Relaxed point defects in SrSiO3 (C2/c)

Each is one defect in a periodic cell, named by the atoms that it adds and removes. Nearby atoms may have rearranged, and its site needn't be the most stable one. Unless it was free, the lattice is the bulk crystal's, which may come from another functional.

One interstitial H atom (HO36Si12Sr12, net moment 1 μB), relaxed in r2SCAN with the lattice free:
61
Lattice="-0.0001 -7.159 0.0005 2.1668 3.5791 10.1182 -14.5236 -10.7383 -10.1151" pbc="T T T"
O -13.395 -15 -9.077
Si -10.915 -11.057 -7.572
O -13.339 -15.014 -6.246
O -9.342 -7.649 -6.2
O -11.519 -11.414 -6.14
Sr -9.294 -12.618 -5.089
Sr -11.447 -8.899 -5.07
O -11.398 -13.867 -3.959
O -9.219 -10.096 -4.019
O -7.4 -6.501 -3.913
Si -11.372 -13.129 -2.55
O -10.047 -12.113 -2.571
Si -9.825 -10.457 -2.59
O -11.371 -9.818 -2.55
Si -5.192 -9.546 -2.553
O -3.868 -8.53 -2.568
O -5.193 -6.234 -2.551
O -12.696 -12.112 -2.53
O -6.517 -8.531 -2.533
Si -6.738 -6.874 -2.513
O -9.164 -10.086 -1.188
O -2.988 -6.501 -1.185
O -11.346 -13.866 -1.141
O -5.169 -10.288 -1.146
O -7.343 -6.517 -1.082
Sr -7.275 -9.038 -0.013
Sr -3.105 -8.961 -0.02
Sr -11.294 -8.899 -0.032
Sr -1.093 -5.455 -0.012
Sr -9.286 -5.39 -0.022
Sr -5.119 -5.314 -0.028
O -5.062 -7.847 1.036
O -9.409 -7.85 1.145
O -3.231 -4.243 1.142
O -7.223 -4.069 1.099
O -1.02 -0.489 1.093
O -7.205 -8.119 2.507
Si -5.659 -7.483 2.469
H -3.084 -6.572 2.519
O -8.527 -5.821 2.527
O -5.879 -5.827 2.49
Si -7.202 -4.807 2.508
O -1.023 -4.531 2.507
Si -2.565 -3.887 2.546
Si 0.526 -3.899 2.469
O -2.334 -2.231 2.528
O 0.313 -2.243 2.488
Si -1.007 -1.221 2.507
O -5.008 -7.864 3.874
O -0.97 -0.488 3.92
O -3.175 -4.231 3.98
Sr -0.943 -5.454 5.028
Sr -5.113 -5.383 5.035
Sr 1.068 -1.809 5.038
Sr -3.1 -1.733 5.045
O -0.874 -2.936 6.101
O -3.049 -6.7 6.152
O 0.945 0.657 6.206
Si -1.481 -3.294 7.531
Si 1.607 0.283 7.605
O 1.002 0.641 9.036

One interstitial He atom (HeO54Si18Sr18), relaxed in r2SCAN with the lattice free:
91
Lattice="4.0127 -0.002 -10.1212 -16.3705 0.0024 10.1247 -1.8469 10.7432 20.2425" pbc="T T T"
O -3.02 0.649 -3.997
O 0.994 0.463 -3.937
Si -3.624 0.286 -2.567
Si -6.715 0.261 -2.49
O -5.174 0.916 -2.529
Si 1.013 1.202 -2.528
O -0.316 2.211 -2.509
O -2.964 0.663 -1.168
O -7.322 0.62 -1.06
Sr -1.07 1.71 0.013
Sr -5.084 1.847 -0.01
O 1.161 2.902 1.074
O -3.198 2.89 1.175
O -8.494 1.346 2.549
O -5.845 1.347 2.509
Si -7.169 2.363 2.525
O -0.992 2.626 2.539
Si 0.553 3.264 2.502
O 0.333 4.921 2.518
Si -2.537 3.265 2.575
O -2.315 4.922 2.554
O -7.145 3.104 3.932
O -3.144 2.909 4.005
Sr -13.278 1.706 5.062
Sr -5.089 1.782 5.062
Sr -9.244 1.85 5.073
Sr -3.075 5.427 5.07
O -0.864 4.249 6.129
O -11.391 0.63 6.229
O -9.17 4.048 6.184
O -5.221 4.236 6.23
O 0.978 7.817 6.229
O -14.038 2.229 7.58
He -11.233 2.972 7.616
Si -4.56 3.869 7.632
Si -1.475 3.889 7.557
O -3.021 4.518 7.591
Si -9.15 4.786 7.594
O -7.834 5.808 7.576
O -15.329 0.466 9.006
O -9.124 4.048 9.005
O -13.178 4.266 8.964
O -2.96 7.61 9.004
O -5.162 4.222 9.065
Sr -13.274 1.774 10.125
Sr -11.262 5.295 10.131
Sr -7.091 5.364 10.129
Sr -2.926 5.426 10.119
Sr -0.911 8.936 10.121
O -11.208 3.097 11.232
O -9.035 6.495 11.184
O -5.028 6.676 11.245
O 1.148 10.259 11.238
O -1.034 6.478 11.291
Si -9.64 6.853 12.615
Si -5.003 5.94 12.655
O -11.185 6.214 12.653
Si -12.73 6.853 12.694
O -0.152 8.508 12.671
O -15.159 2.898 14.031
O -8.977 6.479 14.014
O -2.798 10.062 14.018
O -13.336 6.495 14.125
O -4.978 6.681 14.063
Sr -11.11 5.295 15.171
Sr -15.277 5.367 15.19
Sr -9.094 8.942 15.181
Sr -4.928 8.87 15.174
Sr -0.904 9.015 15.192
O -11.037 7.826 16.245
O -7.024 7.614 16.302
O -14.498 5.793 17.734
Si -11.637 7.467 17.677
O -13.187 8.096 17.716
Si -7.002 8.346 17.714
O -8.332 9.353 17.736
O -5.684 9.372 17.695
Si -14.729 7.449 17.754
O -10.981 7.841 19.079
O -15.339 7.804 19.184
Sr -13.114 9.014 20.237
Sr -9.087 8.871 20.258
O -6.861 10.072 21.307
O -11.225 10.059 21.417
Si -7.469 10.434 22.736
O -13.873 8.511 22.758
Si -15.198 9.528 22.774
O -9.015 9.795 22.774
Si -10.56 10.433 22.814
O -11.162 10.076 24.247
O -15.175 10.268 24.182

One interstitial Cu atom (CuO54Si18Sr18, net moment 1 μB), relaxed in r2SCAN with the lattice free:
91
Lattice="4.0113 -0.0007 -10.1127 -16.3873 -0.0069 10.1074 1.8413 10.765 -20.2249" pbc="T T T"
Sr 2.755 9.038 -25.284
O 5.027 7.844 -24.216
Si 4.406 7.493 -22.793
O 2.853 8.117 -22.77
O -2.01 9.416 -22.783
O 0.71 7.836 -21.291
Sr -1.249 8.963 -20.237
O 2.988 6.526 -19.174
O -3.175 10.108 -19.186
O 0.777 10.286 -19.113
O -7.687 10.157 -18.948
O -5.353 9.844 -17.785
Si -3.794 10.466 -17.762
O 0.84 6.219 -17.702
Si -0.707 6.861 -17.672
Si 2.379 6.869 -17.739
O -0.499 8.515 -17.719
Si 0.817 9.55 -17.692
Si -6.874 10.5 -17.598
O -3.166 10.068 -16.353
O -11.619 10.23 -16.259
O -1.308 6.517 -16.236
O -7.366 10.092 -16.135
Sr 0.935 5.324 -15.174
Sr -3.257 5.394 -15.183
Sr -5.249 8.9 -15.179
Sr -9.433 8.989 -15.192
O -7.371 7.647 -14.055
O -1.153 4.076 -14.049
O 2.827 4.268 -13.998
O -3.372 7.844 -14.004
Si -7.345 8.399 -12.655
O 3.708 2.239 -12.609
Si -1.143 4.811 -12.64
O -2.475 5.818 -12.624
O 0.176 5.837 -12.645
Si -2.701 7.472 -12.611
O -8.67 9.415 -12.641
O -5.121 4.25 -11.302
O -11.339 7.881 -11.278
O -1.123 4.068 -11.233
O -7.329 7.666 -11.24
Sr -13.492 9.006 -10.166
Sr 2.931 1.741 -10.103
Sr -1.063 1.871 -10.13
Sr -3.239 5.312 -10.11
Sr -11.446 5.386 -10.116
Sr -7.277 5.461 -10.132
Sr -9.406 8.895 -10.131
O 0.817 2.938 -8.951
O -3.168 3.117 -9
O -5.373 6.473 -8.96
O -9.4 6.726 -9.009
O -1.811 1.361 -7.614
Si -3.121 2.395 -7.582
Si -7.794 3.306 -7.621
O -10.696 4.973 -7.575
O -8.042 4.97 -7.643
Si -9.362 5.981 -7.601
O -14.252 8.515 -7.607
O -7.129 3.042 -6.193
O -3.085 3.142 -6.18
O -13.333 6.501 -6.235
O -9.33 6.718 -6.19
Sr -1.067 1.804 -5.052
Sr -11.435 5.459 -5.052
Sr -5.256 1.896 -5.047
O -3.009 0.682 -3.99
O -9.217 4.253 -4.016
O 0.975 0.477 -3.937
O -7.385 0.688 -3.894
Si -3.627 0.31 -2.571
O -10.033 2.228 -2.564
Si -9.811 3.885 -2.586
Si -6.721 0.306 -2.498
O -5.176 0.946 -2.532
Si -11.357 1.209 -2.534
Si -12.901 3.888 -2.49
O -11.355 4.527 -2.524
O -2.969 0.678 -1.166
O -11.324 0.467 -1.124
O -7.329 0.65 -1.062
O -13.512 4.251 -1.062
Sr -9.233 1.856 -0.03
O -11.182 2.982 1.049
Cu -11.18 0.478 2.182
O -13.364 2.697 2.522
O -8.454 1.38 2.58
Si -14.915 3.316 2.559
O -15.52 2.941 3.985
Sr -13.282 1.704 5.003

One interstitial N atom (NO54Si18Sr18, net moment 1 μB), relaxed in r2SCAN with the lattice free:
91
Lattice="4.0255 -0.0085 -10.1789 -16.4074 0.0192 10.1885 -1.8693 10.7521 20.3582" pbc="T T T"
O -3.104 0.673 -4.017
O 1.006 0.459 -3.934
Si -3.673 0.309 -2.572
Si -6.766 0.295 -2.519
O -5.221 0.938 -2.505
Si 1.023 1.197 -2.524
O -0.304 2.216 -2.502
O -2.945 0.701 -1.213
O -7.456 0.688 -1.144
Sr -1.086 1.696 0.025
Sr -5.133 1.926 -0.048
O 1.132 2.906 1.086
O -3.232 2.9 1.187
O -5.846 1.327 2.523
Si 0.519 3.269 2.513
O 0.297 4.928 2.528
O -8.495 1.334 2.564
Si -7.176 2.357 2.551
O -1.027 2.631 2.555
Si -2.576 3.268 2.594
O -3.186 2.906 4.024
O -7.147 3.088 3.963
Sr -13.318 1.721 5.098
Sr -9.294 1.84 5.097
Sr -3.095 5.434 5.115
Sr -5.133 1.829 5.19
O -11.394 0.648 6.221
O -9.224 4.018 6.219
O -0.868 4.24 6.175
O -5.229 4.251 6.302
O 0.936 7.799 6.266
O -14.068 2.238 7.642
Si -1.467 3.883 7.611
Si -9.203 4.78 7.614
O -7.88 5.795 7.577
Si -4.557 3.883 7.702
O -3.014 4.521 7.653
O -9.176 4.084 9.045
O -13.186 4.266 9.022
O -3.02 7.568 9.019
O -15.366 0.475 9.074
O -5.168 4.237 9.131
Sr -0.869 8.896 10.086
Sr -13.324 1.804 10.196
Sr -11.284 5.307 10.195
Sr -7.124 5.365 10.183
Sr -2.943 5.438 10.193
O -11.217 3.104 11.321
O -9.058 6.497 11.267
O -5.084 6.692 11.321
O 1.15 10.222 11.294
O -1.016 6.47 11.35
N -2.488 9.851 11.68
Si -5.055 5.953 12.731
O -11.206 6.201 12.736
Si -9.664 6.852 12.7
O -6.377 4.933 12.756
Si -12.752 6.846 12.773
O -15.221 2.92 14.101
O -9.007 6.475 14.103
O -5.025 6.689 14.144
O -13.376 6.469 14.195
O -2.954 10.145 14.384
Sr -11.142 5.296 15.255
Sr -15.332 5.369 15.264
Sr -5.018 8.851 15.336
Sr -9.135 8.958 15.263
Sr -0.92 9.027 15.284
O -11.075 7.834 16.334
O -7.1 7.652 16.4
O -14.558 5.792 17.8
Si -14.776 7.444 17.834
Si -11.698 7.458 17.752
O -13.241 8.098 17.771
Si -7.082 8.372 17.825
O -5.756 9.397 17.804
O -8.408 9.387 17.851
O -11.071 7.816 19.172
O -15.343 7.787 19.285
Sr -9.223 8.864 20.324
Sr -13.169 9.015 20.354
O -7.089 10.179 20.674
O -11.247 10.048 21.542
O -13.903 8.519 22.901
Si -15.237 9.53 22.909
O -9.031 9.795 22.906
Si -10.593 10.43 22.942
O -16.533 8.497 22.983
Si -7.538 10.46 23.119
O -15.217 10.301 24.305
O -11.198 10.07 24.37

One interstitial C atom (CO54Si18Sr18), relaxed in r2SCAN with the lattice free:
91
Lattice="4.0462 -0.0282 -10.1842 -16.4554 0.0563 10.2081 -1.9121 10.795 20.3766" pbc="T T T"
O -3.12 0.717 -4.025
O 1.021 0.481 -3.938
Si -3.678 0.338 -2.581
Si -6.767 0.315 -2.494
O -5.226 0.965 -2.493
Si 1.038 1.214 -2.524
O -0.29 2.233 -2.491
O -2.941 0.722 -1.225
O -7.429 0.705 -1.099
Sr -1.089 1.707 0.038
Sr -5.14 1.967 -0.048
O 1.135 2.923 1.093
O -3.251 2.948 1.188
O -1.04 2.661 2.548
Si 0.51 3.293 2.514
O 0.293 4.953 2.529
O -8.519 1.382 2.571
O -5.869 1.407 2.598
Si -7.208 2.418 2.572
Si -2.588 3.302 2.597
O -3.195 2.941 4.029
O -7.211 3.161 3.977
Sr -13.354 1.765 5.113
Sr -9.327 1.887 5.105
Sr -3.105 5.472 5.126
Sr -5.154 1.886 5.212
O -9.252 4.058 6.233
O -0.877 4.28 6.182
O -11.436 0.694 6.261
O -5.242 4.287 6.318
O 0.922 7.825 6.271
Si -1.475 3.921 7.618
Si -9.227 4.823 7.625
O -14.1 2.293 7.664
Si -4.567 3.921 7.718
O -3.023 4.556 7.665
O -13.218 4.321 9.043
O -3.027 7.598 9.018
O -15.392 0.523 9.089
O -9.201 4.129 9.059
O -5.182 4.278 9.145
Sr -0.789 8.968 10.037
Sr -13.362 1.856 10.214
Sr -11.316 5.364 10.212
Sr -7.148 5.411 10.197
Sr -2.953 5.484 10.199
O -11.246 3.16 11.333
O -9.085 6.549 11.293
O -1.027 6.524 11.349
O -5.105 6.743 11.333
O 1.207 10.245 11.283
Si -5.078 6.001 12.743
Si -9.699 6.901 12.725
O -6.402 4.987 12.769
O -11.244 6.256 12.751
Si -12.787 6.908 12.788
O -15.287 2.98 14.127
O -9.046 6.514 14.127
O -13.421 6.539 14.208
O -5.045 6.74 14.154
O -3.016 10.212 14.46
Sr -15.381 5.435 15.283
Sr -11.18 5.368 15.279
Sr -9.176 9.025 15.285
Sr -0.943 9.098 15.277
Sr -5.059 8.902 15.354
O -11.107 7.894 16.35
O -7.148 7.722 16.411
O -14.601 5.854 17.814
O -11.951 5.866 17.773
Si -14.811 7.506 17.844
Si -11.743 7.522 17.762
O -13.282 8.165 17.758
Si -7.123 8.435 17.841
O -5.799 9.467 17.804
O -8.449 9.451 17.883
O -11.129 7.881 19.188
O -15.349 7.848 19.306
Sr -9.298 8.927 20.35
Sr -13.209 9.084 20.382
O -7.084 10.058 20.69
O -11.296 10.128 21.57
C -6.431 10.197 21.786
O -13.957 8.587 22.948
Si -15.286 9.609 22.927
O -9.085 9.892 22.943
O -16.586 8.577 22.999
Si -10.649 10.519 22.973
Si -7.593 10.571 23.191
O -15.279 10.391 24.318
O -11.263 10.162 24.397

One interstitial B atom (BO54Si18Sr18, net moment 1 μB), relaxed in r2SCAN with the lattice free:
91
Lattice="4.0249 -0.0596 -10.1581 -16.3533 0.1186 10.1885 -1.9365 10.8626 20.3438" pbc="T T T"
O 0.963 0.452 -3.967
O -2.997 0.77 -3.948
Si 1.006 1.194 -2.558
Si -6.701 0.301 -2.462
Si -3.601 0.348 -2.54
O -5.161 0.964 -2.468
O -0.314 2.214 -2.512
O -2.959 0.682 -1.12
O -7.317 0.586 -1.014
Sr -1.064 1.752 0.017
Sr -5.111 1.893 0.05
O 1.154 2.903 1.08
O -3.214 2.963 1.189
O -6.102 1.258 2.508
O -0.999 2.659 2.537
Si 0.564 3.266 2.521
O -8.749 1.626 2.571
Si -7.287 2.423 2.561
Si -2.529 3.328 2.581
O 0.387 4.919 2.552
B -9.287 0.375 2.888
O -3.154 2.981 4.006
O -7.139 3.176 3.959
Sr -5.117 1.845 5.034
Sr -3.084 5.522 5.048
Sr -13.252 1.805 5.092
Sr 1.063 5.44 5.098
Sr -9.224 2.094 5.265
O -0.873 4.303 6.131
O -5.23 4.299 6.243
O -11.416 0.782 6.332
O -9.208 4.276 6.253
O 0.913 7.904 6.269
O -14.027 2.335 7.595
Si -4.571 3.932 7.646
Si -1.484 3.932 7.554
O -3.024 4.574 7.602
Si -9.184 4.963 7.688
O -15.279 0.579 9.048
O -13.144 4.342 8.993
O -2.953 7.667 8.962
O -9.166 4.166 9.065
O -5.181 4.305 9.074
Sr -13.251 1.95 10.143
Sr -2.926 5.464 10.13
Sr -11.275 5.424 10.212
Sr -7.092 5.521 10.204
Sr -0.956 9.052 10.174
O -9.122 6.585 11.239
O -4.892 6.684 11.241
O -11.247 3.217 11.302
O -1.098 6.584 11.316
O 1.113 10.343 11.281
Si -6.73 8.865 12.451
O -5.132 9.603 12.615
O -6.296 5.042 12.717
Si -4.937 6.019 12.69
O -11.25 6.347 12.724
Si -9.693 6.959 12.683
O -0.225 8.612 12.703
Si -12.779 7.012 12.757
O -15.166 3.003 14.125
O -9.061 6.556 14.088
O -4.902 6.781 14.089
O -2.981 10.131 14.056
O -13.387 6.679 14.191
Sr -4.989 9.009 15.224
Sr -9.109 9.132 15.219
Sr -1.009 9.136 15.214
Sr -11.129 5.463 15.255
O -7.041 7.799 16.312
O -11.07 7.996 16.298
Si -11.665 7.683 17.745
Si -7.015 8.51 17.734
O -11.881 6.027 17.84
O -13.216 8.313 17.785
O -8.351 9.514 17.773
O -5.717 9.549 17.755
O -14.541 6.025 17.885
Si -14.762 7.68 17.858
O -10.995 8.097 19.128
O -15.347 8.073 19.29
Sr -8.947 8.906 20.218
Sr -13.174 9.192 20.329
O -6.975 10.221 21.4
O -11.558 10.449 22.125
Si -7.705 10.481 22.801
O -13.937 8.679 22.867
Si -15.239 9.726 22.881
O -15.213 10.475 24.286
O -11.347 10.796 24.482
